Relaxed structures from a DFT study of an O vacancy near the interface of amorphous Al2O3 on amorphous In3GaZn2O8

They can include metastable forms and reference structures, such as a clean host or a free molecule. Learned potentials proposed many of the starting structures, and made any amorphous part.

A reaction's end (Al52Ga10H2In30O157Zn20, charge +2), relaxed in r2SCAN:
271
Lattice="11 0 0 0 11 0 0 0 26.1985" pbc="T T T"
O 7.538 9.507 0.218
O 0.335 10.067 0.202
H 3.791 9.794 0.418
Zn 3.54 0.773 0.537
In 8.32 3.511 0.455
Zn 6.837 0.213 0.736
In 2.593 3.818 0.747
O 5.576 7.202 0.73
In 3.428 7.272 0.914
O 1.298 7.691 0.989
In 9.411 9.273 1.03
Ga 5.836 5.308 1.11
H 4.184 9.946 1.052
O 6.064 3.236 1.177
In 10.754 6.266 1.236
O 8.941 5.214 1.394
O 3.91 5.288 1.523
Zn 0.143 2.196 1.558
O 9.295 2.255 1.764
O 3.483 2.025 1.903
Zn 1.414 9.439 2.072
O 9.553 7.675 2.323
O 1.36 3.439 2.436
O 5.815 10.939 2.433
O 1.03 0.622 2.53
O 3.138 8.483 2.613
In 5.547 1.984 2.732
O 8.941 10.541 2.661
O 6.361 5.596 2.954
Zn 8.444 5.564 3.231
Ga 2.357 1.733 3.425
Ga 10.496 0.014 3.521
Zn 4.507 4.925 3.538
O 0.614 6.451 3.459
Zn 9.05 2.537 3.641
O 0.346 9.361 3.731
In 4.359 9.653 3.818
O 7.31 1.804 3.965
Zn 2.403 7.159 4.111
Ga 10.27 7.711 4.062
O 4.801 3.182 4.162
In 0.836 4.485 4.23
O 6.159 8.812 4.249
In 7.357 10.587 4.224
O 3.361 0.385 4.349
O 9.645 4.282 4.301
O 2.99 5.378 4.587
O 10.234 1.319 4.739
In 6.524 6.841 4.837
O 8.619 7.005 4.779
O 1.847 2.666 4.943
O 2.987 8.63 5.289
Zn 1.231 9.441 5.521
In 6.262 2.704 5.636
O 8.77 10.056 5.74
O 7.014 4.842 5.777
O 6.133 0.366 5.902
O 10.858 7.99 5.875
Zn 4.139 0.599 6.144
O 0.914 4.918 6.321
O 5.122 6.758 6.341
Zn 1.071 1.697 6.441
In 2.902 4.088 6.406
In 9.178 4.355 6.363
O 4.396 2.489 6.633
In 9.379 0.857 6.656
O 7.973 2.592 6.818
In 8.966 8.222 6.884
O 0.758 10.739 6.894
Zn 0.502 6.569 7.093
O 10.458 2.63 7.211
In 3.901 8.171 7.178
Zn 5.873 5.27 7.341
O 9.498 6.083 7.569
O 4.238 10.254 7.619
O 7.149 8.56 7.85
O 2.056 2.621 7.857
O 1.807 7.839 7.887
In 6.463 10.653 7.91
O 4.091 4.715 8.141
Ga 0.872 9.509 8.286
O 8.406 0.432 8.47
In 3.975 2.482 8.718
O 10.164 8.91 8.713
O 5.907 1.579 8.903
In 7.703 2.657 8.931
O 6.819 4.707 8.957
In 0.344 2.976 9.13
Zn 8.64 5.483 9.266
O 4.391 7.957 9.251
O 9.389 3.722 9.782
In 6.561 8.057 9.815
O 10.919 1.057 9.93
Zn 2.23 7.51 9.855
O 1.822 9.611 9.861
In 3.999 10.047 9.86
O 3.358 1.012 10.084
In 4.746 5.2 10.096
O 6.152 10.097 10.082
Ga 10.125 7.975 10.342
In 9.173 0.077 10.372
O 1.778 3.724 10.428
O 8.483 7.105 10.358
Zn 1.549 0.411 10.643
O 0.5 6.845 10.632
O 4.603 3.23 10.71
Zn 5.833 1.545 10.91
O 7.872 1.648 10.961
O 3.159 6.317 11.088
O 5.988 6.478 11.152
O 9.82 9.447 11.51
Ga 2.977 2.757 11.584
In 1.382 5.289 11.882
In 9.068 3.009 11.981
O 3.739 9.529 11.998
Zn 7.806 6.444 12.16
O 2.014 1.32 12.278
In 4.477 7.473 12.31
O 10.756 4.002 12.473
O 5.253 1.211 12.701
O 7.877 4.603 12.663
O 6.234 8.555 12.709
O 2.887 4.086 12.856
Zn 5.48 10.325 12.851
O 9.964 1.329 13.198
Ga 9.906 8.948 13.313
O 8.688 7.559 13.51
Ga 0.774 1.443 13.579
In 2.437 9.475 13.625
O 0.612 8.377 13.71
O 0.887 5.661 14.046
O 3.368 7.549 14.004
Ga 5.876 2.051 14.187
Al 10.909 4.241 14.2
O 5.643 3.891 14.289
Al 7.46 4.247 14.336
O 7.706 2.431 14.385
Zn 3.807 4.487 14.392
O 1.286 10.961 14.542
In 7.122 8.521 14.598
O 0.867 2.867 14.724
O 6.347 10.481 14.672
O 9.383 9.929 14.817
Al 0.733 7.109 14.949
O 9.411 4.495 15.129
In 9.126 1.08 15.186
O 7.242 5.737 15.383
O 3.059 9.43 15.704
Al 3.614 7.673 15.845
O 5.24 1.604 15.921
O 4.015 5.805 15.897
O 10.193 7.285 15.858
O 5.589 7.722 15.947
Al 8.93 6.032 15.986
O 1.897 6.936 16.229
Al 1.802 10.562 16.235
Al 6.127 0.096 16.287
O 2.978 3.561 16.251
Al 9.748 8.985 16.32
Al 5.722 5.9 16.41
Al 1.194 2.669 16.487
O 8.063 8.465 16.629
O 10.351 2.086 16.682
Al 2.342 5.231 16.675
O 7.814 0.427 16.772
O 2.041 1.177 16.849
Al 4.519 2.917 16.924
O 0.273 9.762 16.908
O 0.615 4.358 16.994
O 5.697 4.234 17.234
Al 9.74 3.651 17.322
O 5.481 9.89 17.396
Al 6.507 8.314 17.49
O 8.86 5.243 17.573
O 8.004 2.955 17.773
O 3.827 7.795 17.858
O 6.575 6.462 17.982
Al 7.231 4.519 18.118
O 2.564 10.312 18.209
Al 7.893 1.303 18.3
Al 4.051 9.454 18.313
O 4.173 2.094 18.425
O 2.509 5.341 18.432
Al 0.807 9.673 18.64
Al 2.522 1.192 18.674
O 1.399 2.628 18.77
Al 2.662 7.006 18.923
O 6.438 0.701 19.134
O 10.167 3.555 19.14
Al 1.062 4.423 19.058
O 1.295 8.063 19.157
O 6.795 8.618 19.246
O 10.103 9.142 19.212
O 9.284 0.95 19.338
O 0.01 5.814 19.441
O 0.741 0.262 19.524
Al 10.844 1.916 19.491
Al 7.187 6.886 19.691
Al 5.04 1.651 19.935
O 7.463 4.809 19.878
Al 9.403 5.09 19.939
Al 10.624 7.5 19.883
O 8.892 6.87 20.055
O 4.506 9.454 20.114
Al 6.344 10.112 20.228
Al 9.425 10.404 20.199
O 3.322 0.974 20.379
O 3.384 6.845 20.527
O 5.856 2.955 20.943
O 1.791 4.379 20.904
O 5.896 6.487 20.873
O 7.925 10.276 21.035
O 0.396 1.966 21.242
Al 4.778 7.86 21.24
Al 6.113 4.742 21.309
Al 0.896 0.247 21.396
O 5.559 0.486 21.371
Al 3.77 10.578 21.427
O 2.056 9.909 21.536
O 9.822 4.662 21.626
Al 2.899 5.567 21.637
O 0.115 7.503 21.599
O 10.364 10.438 21.673
O 6.083 8.874 21.995
Al 1.309 3.16 22.08
Al 6.463 1.838 22.258
O 4.315 4.674 22.258
Al 1.666 8.212 22.341
Al 0.068 5.82 22.49
O 3.578 8.304 22.549
Al 7.504 9.624 22.606
O 8.13 2.368 22.744
O 7.138 4.927 22.836
O 1.834 6.368 22.805
O 2.713 2.454 22.998
Al 8.807 4.197 23.026
O 3.967 10.955 23.247
O 0.924 0.466 23.376
O 0.63 4.104 23.376
O 8.912 8.929 23.42
Al 10.385 10.016 23.353
Al 4.07 3.46 23.531
O 7.036 0.128 23.579
O 5.551 2.486 23.681
O 9.741 5.949 23.707
Al 2.581 0.855 23.765
O 0.693 8.862 23.82
Al 8.405 1.392 24.224
Al 6.467 5.787 24.244
O 4.916 6.489 24.246
Al 4.12 7.997 24.162
Al 5.392 10.85 24.294
Al 9.153 7.424 24.361
O 9.765 0.29 24.547
O 9.324 3.504 24.689
O 5.359 9.156 24.824
O 7.486 7.127 24.857
Al 0.071 3.802 24.992
Al 0.476 0.561 25.276
O 3.952 3.421 25.344
O 2.802 8.19 25.311
O 2.3 0.47 25.426
Al 5.731 2.721 25.568
O 6.534 4.607 25.571
Al 0.963 8.473 25.556
O 7.47 1.813 25.682
O 5.212 0.856 25.764
O 0.479 2.26 25.807
O 10.184 7.776 25.751
Al 6.499 8.227 25.842
O 0.836 4.882 26.186

A reaction's end (Al52Ga10H2In30O157Zn20, charge +2), relaxed in HSE06:
271
Lattice="11 0 0 0 11 0 0 0 26.1985" pbc="T T T"
O 0.278 10.106 0.142
O 7.589 9.708 0.323
In 8.23 3.623 0.356
Zn 3.475 0.354 0.651
In 2.702 3.768 0.735
O 5.608 7.496 0.765
Zn 8.084 0.602 0.937
In 3.425 7.359 0.927
O 6.123 3.033 1.036
In 9.439 9.067 1.031
Ga 5.872 5.671 1.128
O 1.306 7.827 1.057
In 10.96 6.19 1.299
Zn 0.051 2.319 1.547
O 9.296 4.962 1.488
O 4.006 5.315 1.45
O 9.118 2.132 1.647
H 3.066 10.013 1.571
H 6.039 10.268 1.779
O 3.441 1.93 1.865
Zn 1.403 9.756 1.896
O 9.542 7.512 2.335
O 1.339 3.503 2.367
O 0.887 0.723 2.545
O 5.622 10.743 2.511
In 5.511 1.882 2.575
O 8.919 10.501 2.554
O 6.453 5.644 2.916
O 3.57 7.808 2.877
Zn 8.534 5.595 3.156
Ga 2.365 1.636 3.405
Zn 4.491 4.851 3.433
O 0.625 6.369 3.487
Ga 10.434 10.985 3.523
Zn 8.944 2.497 3.593
O 0.341 9.358 3.634
In 4.256 9.458 3.812
O 7.232 1.623 3.85
O 4.896 3.115 4.035
Ga 10.313 7.662 4.055
In 0.817 4.38 4.23
Zn 2.442 6.977 4.209
O 3.361 0.271 4.329
O 9.614 4.197 4.288
O 6.139 8.816 4.367
In 7.323 10.519 4.383
O 3.019 5.185 4.609
O 10.069 1.28 4.707
In 6.53 6.812 4.813
O 8.625 7.01 4.797
O 1.805 2.555 4.907
O 2.919 8.563 5.335
Zn 1.203 9.429 5.465
In 6.251 2.652 5.569
O 6.984 4.791 5.729
O 10.869 7.966 5.848
O 8.822 10.024 5.752
O 6.191 0.388 5.992
Zn 4.173 0.527 6.112
In 9.127 4.328 6.326
O 0.914 4.87 6.293
O 5.136 6.742 6.323
In 2.89 4.029 6.405
Zn 1.081 1.656 6.479
O 4.386 2.441 6.584
In 9.359 0.848 6.676
O 7.952 2.574 6.788
In 8.972 8.172 6.864
O 0.763 10.7 6.876
Zn 0.5 6.525 7.063
O 10.451 2.588 7.212
In 3.901 8.131 7.171
Zn 5.864 5.231 7.309
O 9.488 6.031 7.532
O 4.276 10.197 7.599
O 7.184 8.554 7.848
O 2.056 2.611 7.875
O 1.797 7.782 7.892
In 6.471 10.635 7.977
O 4.096 4.662 8.121
Ga 0.871 9.457 8.255
O 8.413 0.436 8.501
In 3.991 2.437 8.689
O 10.172 8.85 8.681
O 5.92 1.582 8.935
In 7.7 2.661 8.919
O 6.825 4.691 8.922
In 0.322 2.972 9.127
O 4.399 7.903 9.22
Zn 8.636 5.471 9.251
O 9.379 3.709 9.777
In 6.547 8.005 9.77
O 1.819 9.595 9.828
In 3.998 9.985 9.842
O 10.939 1.059 9.933
Zn 2.165 7.501 9.862
O 3.398 0.944 10.018
In 4.676 5.216 10.063
O 6.134 10.027 10.078
Ga 10.078 7.996 10.341
In 9.188 0.139 10.415
O 1.696 3.799 10.429
O 8.459 7.089 10.356
Zn 1.596 0.422 10.602
O 4.52 3.246 10.686
O 0.449 6.879 10.685
Zn 5.79 1.594 10.93
O 7.872 1.681 10.977
O 3.12 6.331 11.078
O 5.945 6.46 11.123
O 9.78 9.466 11.509
Ga 2.898 2.871 11.58
In 1.313 5.339 11.913
In 9.046 3.033 12.015
O 3.722 9.507 11.999
O 1.998 1.397 12.227
Zn 7.765 6.466 12.177
In 4.453 7.455 12.302
O 10.727 4.01 12.519
O 5.296 1.188 12.717
O 7.873 4.627 12.711
O 6.195 8.503 12.756
O 2.859 4.173 12.859
Zn 5.475 10.296 12.857
O 9.977 1.347 13.218
Ga 9.893 8.963 13.321
O 8.664 7.594 13.517
Ga 0.794 1.462 13.572
In 2.438 9.435 13.635
O 0.594 8.389 13.735
O 3.37 7.53 14.007
O 0.833 5.684 14.054
Ga 5.89 2.027 14.208
Al 10.903 4.24 14.246
O 5.632 3.865 14.305
O 7.713 2.436 14.398
Al 7.434 4.242 14.367
Zn 3.8 4.466 14.414
O 1.347 10.977 14.507
In 7.104 8.519 14.621
O 0.885 2.872 14.737
O 6.35 10.477 14.688
O 9.394 9.953 14.826
Al 0.713 7.119 14.974
In 9.14 1.096 15.198
O 9.423 4.481 15.213
O 7.243 5.72 15.42
O 3.059 9.416 15.699
O 5.254 1.599 15.94
O 4.018 5.804 15.915
O 10.175 7.293 15.88
Al 3.611 7.662 15.851
Al 8.922 6.035 16.03
O 5.593 7.711 15.963
O 1.897 6.927 16.228
Al 1.816 10.567 16.216
Al 6.144 0.093 16.303
O 2.992 3.563 16.257
Al 9.743 9 16.322
Al 5.717 5.897 16.44
Al 1.198 2.674 16.511
O 8.057 8.479 16.631
O 10.354 2.099 16.683
Al 2.348 5.23 16.688
O 7.825 0.447 16.778
O 2.043 1.176 16.841
Al 4.527 2.913 16.938
O 0.285 9.769 16.886
O 0.628 4.373 16.984
Al 9.742 3.671 17.305
O 5.697 4.232 17.26
O 5.491 9.888 17.404
Al 6.507 8.31 17.502
O 8.865 5.26 17.621
O 8.011 2.974 17.785
O 3.83 7.797 17.859
O 6.576 6.461 17.998
Al 7.229 4.528 18.146
O 2.577 10.315 18.194
Al 7.901 1.322 18.307
Al 4.058 9.454 18.312
O 4.169 2.088 18.432
O 2.511 5.348 18.439
Al 0.82 9.683 18.616
Al 2.516 1.188 18.669
O 1.406 2.641 18.736
Al 2.663 7.013 18.922
O 6.445 0.721 19.139
O 10.188 3.573 19.13
Al 1.062 4.432 19.059
O 1.298 8.072 19.131
O 10.118 9.163 19.189
O 9.305 0.97 19.325
O 6.785 8.612 19.252
O 0.022 5.829 19.444
O 0.769 0.282 19.49
Al 10.86 1.934 19.479
Al 7.19 6.885 19.707
Al 5.035 1.658 19.94
O 7.46 4.83 19.905
Al 9.406 5.112 19.915
Al 10.634 7.519 19.866
O 8.901 6.892 20.035
O 4.501 9.468 20.11
Al 6.346 10.111 20.232
Al 9.448 10.426 20.18
O 3.306 0.983 20.385
O 3.396 6.854 20.521
O 1.805 4.388 20.901
O 5.907 6.5 20.904
O 5.844 2.977 20.962
O 7.944 10.296 21.008
O 0.441 1.98 21.22
Al 4.784 7.876 21.231
Al 0.947 0.263 21.359
O 5.551 0.499 21.361
Al 6.105 4.767 21.37
Al 3.77 10.591 21.429
O 2.071 9.895 21.517
O 9.804 4.689 21.607
Al 2.911 5.575 21.633
O 0.138 7.53 21.572
O 10.403 10.475 21.634
O 6.103 8.903 21.943
Al 1.317 3.182 22.086
Al 6.459 1.847 22.242
O 4.331 4.694 22.278
Al 1.685 8.214 22.332
Al 0.068 5.848 22.444
O 3.603 8.282 22.563
Al 7.527 9.628 22.571
O 8.121 2.398 22.728
O 1.833 6.374 22.781
O 7.116 4.965 22.933
O 2.721 2.507 23.022
Al 8.812 4.279 23.038
O 3.934 10.97 23.238
Al 10.45 10.062 23.313
O 0.951 0.472 23.36
O 0.593 4.126 23.355
O 8.964 8.993 23.376
O 7.024 0.113 23.534
Al 4.114 3.474 23.55
O 9.731 6.043 23.627
O 5.547 2.409 23.698
Al 2.591 0.912 23.799
O 0.709 8.868 23.809
Al 8.359 1.32 24.115
Al 4.136 7.982 24.182
Al 6.533 5.91 24.346
O 4.933 6.479 24.333
Al 9.202 7.503 24.319
Al 5.368 10.861 24.281
O 9.765 0.324 24.48
O 9.307 3.719 24.706
O 7.518 7.34 24.837
O 5.368 9.176 24.765
Al 0.067 3.878 24.994
Al 0.447 0.634 25.248
O 4.038 3.418 25.342
O 2.798 8.173 25.311
O 2.244 0.679 25.465
O 7.511 1.793 25.576
Al 5.634 2.413 25.603
Al 0.978 8.499 25.551
O 10.234 7.743 25.74
O 5.073 0.725 25.78
O 0.296 2.308 25.805
O 6.74 4.989 25.843
Al 6.553 8.453 25.843
O 0.998 4.903 26.132

A reaction's end (Al52Ga10H2In30O157Zn20, charge +2), relaxed in HSE06:
271
Lattice="11 0 0 0 11 0 0 0 26.1985" pbc="T T T"
O 7.54 9.493 0.21
O 0.322 10.058 0.194
H 3.769 9.801 0.396
Zn 3.534 0.809 0.506
In 8.325 3.502 0.453
Zn 6.811 0.187 0.721
O 5.575 7.208 0.712
In 2.598 3.831 0.762
In 3.436 7.277 0.888
O 1.305 7.669 0.961
In 9.404 9.27 1.022
H 4.161 9.949 1.031
Ga 5.833 5.319 1.103
O 6.072 3.229 1.175
In 10.751 6.259 1.205
O 8.953 5.2 1.392
O 3.912 5.3 1.505
Zn 0.153 2.193 1.555
O 9.303 2.268 1.765
O 3.478 2.026 1.904
Zn 1.401 9.389 2.072
O 9.601 7.682 2.293
O 1.364 3.445 2.435
O 5.807 10.942 2.424
O 1.024 0.621 2.545
O 3.145 8.464 2.593
In 5.553 1.974 2.721
O 8.947 10.519 2.671
O 6.35 5.606 2.945
Zn 8.449 5.534 3.228
Ga 2.365 1.708 3.43
Ga 10.499 -0.001 3.526
Zn 4.522 4.896 3.537
O 0.618 6.429 3.461
Zn 9.052 2.509 3.643
O 0.349 9.348 3.732
In 4.356 9.634 3.788
O 7.304 1.782 3.97
Ga 10.276 7.691 4.045
Zn 2.413 7.123 4.108
O 4.823 3.154 4.158
In 0.839 4.466 4.232
O 6.156 8.827 4.242
In 7.361 10.584 4.237
O 3.389 0.365 4.34
O 9.65 4.257 4.315
O 3.013 5.351 4.59
O 8.615 6.987 4.724
O 10.219 1.291 4.751
In 6.536 6.855 4.818
O 1.845 2.643 4.941
O 2.994 8.604 5.271
Zn 1.237 9.415 5.518
In 6.262 2.683 5.637
O 7.005 4.827 5.752
O 8.765 10.066 5.759
O 6.172 0.374 5.937
O 10.836 7.979 5.864
Zn 4.172 0.574 6.136
In 9.14 4.358 6.349
O 0.944 4.914 6.306
O 5.165 6.786 6.332
In 2.899 4.064 6.406
Zn 1.058 1.692 6.456
O 4.395 2.472 6.635
In 9.339 0.879 6.659
O 7.959 2.606 6.836
In 8.985 8.248 6.899
O 0.806 10.717 6.892
Zn 0.493 6.556 7.074
O 10.444 2.623 7.217
In 3.905 8.161 7.158
Zn 5.876 5.268 7.322
O 9.486 6.069 7.547
O 4.271 10.221 7.604
O 2.05 2.627 7.874
O 1.809 7.829 7.873
O 7.181 8.568 7.856
In 6.474 10.652 7.938
O 4.097 4.706 8.12
Ga 0.886 9.499 8.281
O 8.412 0.44 8.491
In 3.975 2.461 8.711
O 10.182 8.895 8.707
O 5.917 1.592 8.93
In 7.696 2.675 8.948
O 6.819 4.713 8.945
In 0.327 2.978 9.129
O 4.396 7.929 9.219
Zn 8.638 5.489 9.258
O 9.382 3.725 9.788
Zn 2.195 7.513 9.849
In 6.55 8.032 9.783
In 4.005 10.007 9.844
O 10.941 1.067 9.942
O 1.83 9.607 9.854
O 3.398 0.964 10.042
In 4.702 5.223 10.067
O 6.138 10.055 10.073
In 9.19 0.128 10.394
O 1.711 3.791 10.432
O 8.468 7.109 10.362
Ga 10.094 8.004 10.351
Zn 1.595 0.431 10.623
O 4.534 3.255 10.694
O 0.469 6.883 10.665
Zn 5.793 1.572 10.921
O 7.88 1.676 10.978
O 3.135 6.335 11.077
O 5.955 6.48 11.128
O 9.791 9.473 11.517
Ga 2.912 2.866 11.588
In 1.327 5.341 11.9
In 9.057 3.034 12.007
O 3.725 9.517 12.009
O 2.008 1.397 12.247
Zn 7.772 6.469 12.175
In 4.454 7.465 12.305
O 10.739 4.011 12.505
O 5.297 1.194 12.715
O 7.878 4.626 12.702
O 6.198 8.513 12.756
O 2.862 4.174 12.861
Zn 5.473 10.303 12.862
O 9.98 1.357 13.23
Ga 9.895 8.967 13.325
O 8.668 7.595 13.52
Ga 0.795 1.462 13.581
In 2.439 9.442 13.643
O 0.597 8.394 13.74
O 0.835 5.689 14.045
O 3.371 7.536 14.013
Ga 5.888 2.033 14.206
Al 10.908 4.242 14.229
O 5.633 3.872 14.302
O 7.709 2.437 14.402
Al 7.437 4.243 14.358
Zn 3.802 4.475 14.413
O 1.342 10.977 14.522
In 7.105 8.519 14.621
O 0.889 2.88 14.738
O 6.346 10.474 14.691
O 9.396 9.954 14.83
Al 0.714 7.118 14.972
In 9.134 1.097 15.198
O 9.428 4.481 15.194
O 7.247 5.721 15.413
O 3.052 9.413 15.714
O 5.25 1.598 15.937
O 4.017 5.802 15.92
O 10.175 7.292 15.878
Al 3.608 7.659 15.855
Al 8.929 6.026 16.016
O 5.591 7.71 15.964
O 1.893 6.919 16.232
Al 1.808 10.564 16.229
Al 6.138 0.091 16.303
O 2.991 3.56 16.262
Al 9.741 8.998 16.323
Al 5.721 5.897 16.434
Al 1.199 2.67 16.505
O 8.054 8.485 16.633
O 10.357 2.092 16.683
Al 2.35 5.226 16.695
O 7.82 0.443 16.777
O 2.043 1.175 16.851
Al 4.529 2.912 16.936
O 0.278 9.763 16.901
O 0.63 4.359 17.004
Al 9.745 3.66 17.312
O 5.702 4.231 17.251
O 5.484 9.885 17.405
Al 6.506 8.31 17.502
O 8.868 5.249 17.607
O 8.013 2.962 17.781
O 3.821 7.792 17.865
O 6.581 6.459 17.993
Al 7.237 4.521 18.13
O 2.566 10.313 18.208
Al 7.896 1.312 18.306
Al 4.049 9.45 18.311
O 4.176 2.09 18.431
O 2.509 5.341 18.447
Al 0.81 9.673 18.632
Al 2.526 1.189 18.675
O 1.404 2.624 18.764
Al 2.658 7.005 18.931
O 6.443 0.704 19.136
O 10.181 3.559 19.136
Al 1.057 4.421 19.058
O 1.295 8.066 19.158
O 10.107 9.143 19.203
O 9.291 0.954 19.333
O 6.785 8.607 19.255
O 0.015 5.817 19.445
O 0.742 0.26 19.518
Al 10.851 1.917 19.484
Al 7.188 6.879 19.701
Al 5.043 1.646 19.939
O 7.461 4.814 19.887
Al 9.406 5.095 19.928
Al 10.625 7.503 19.88
O 8.895 6.872 20.049
O 4.502 9.456 20.11
Al 6.342 10.108 20.231
Al 9.432 10.408 20.189
O 3.326 0.969 20.376
O 3.389 6.841 20.53
O 5.853 2.958 20.947
O 1.79 4.38 20.909
O 5.899 6.486 20.887
O 7.93 10.277 21.021
O 0.407 1.963 21.233
Al 4.781 7.863 21.233
Al 6.114 4.741 21.319
Al 0.895 0.245 21.386
O 5.562 0.491 21.37
Al 3.77 10.574 21.423
O 2.057 9.912 21.538
O 9.82 4.663 21.617
Al 2.899 5.566 21.64
O 0.117 7.504 21.594
O 10.364 10.437 21.662
O 6.083 8.892 21.976
Al 1.305 3.16 22.078
Al 6.464 1.846 22.259
O 4.309 4.671 22.274
Al 1.664 8.211 22.336
Al 0.067 5.819 22.473
O 3.579 8.307 22.539
Al 7.506 9.635 22.592
O 8.127 2.377 22.747
O 7.137 4.926 22.843
O 1.829 6.37 22.798
O 2.702 2.453 23.004
Al 8.814 4.214 23.029
O 3.962 10.961 23.238
Al 10.385 10.019 23.341
O 0.913 0.461 23.367
O 0.62 4.102 23.371
O 8.909 8.934 23.407
Al 4.064 3.449 23.538
O 7.037 0.136 23.566
O 5.545 2.48 23.683
O 9.735 5.955 23.684
Al 2.567 0.847 23.753
O 0.689 8.863 23.811
Al 8.399 1.396 24.217
Al 6.465 5.789 24.245
O 4.929 6.516 24.242
Al 4.123 8.015 24.151
Al 9.156 7.428 24.343
Al 5.392 10.866 24.275
O 9.758 0.292 24.53
O 9.322 3.521 24.694
O 7.492 7.127 24.843
O 5.365 9.172 24.808
Al 0.072 3.787 24.988
Al 0.466 0.551 25.264
O 2.806 8.198 25.3
O 2.288 0.464 25.411
O 3.947 3.411 25.351
Al 0.957 8.472 25.544
Al 5.737 2.724 25.568
O 6.521 4.617 25.578
O 7.47 1.819 25.672
O 10.185 7.771 25.733
O 5.215 0.856 25.753
O 0.461 2.242 25.799
Al 6.496 8.225 25.816
O 0.838 4.857 26.186
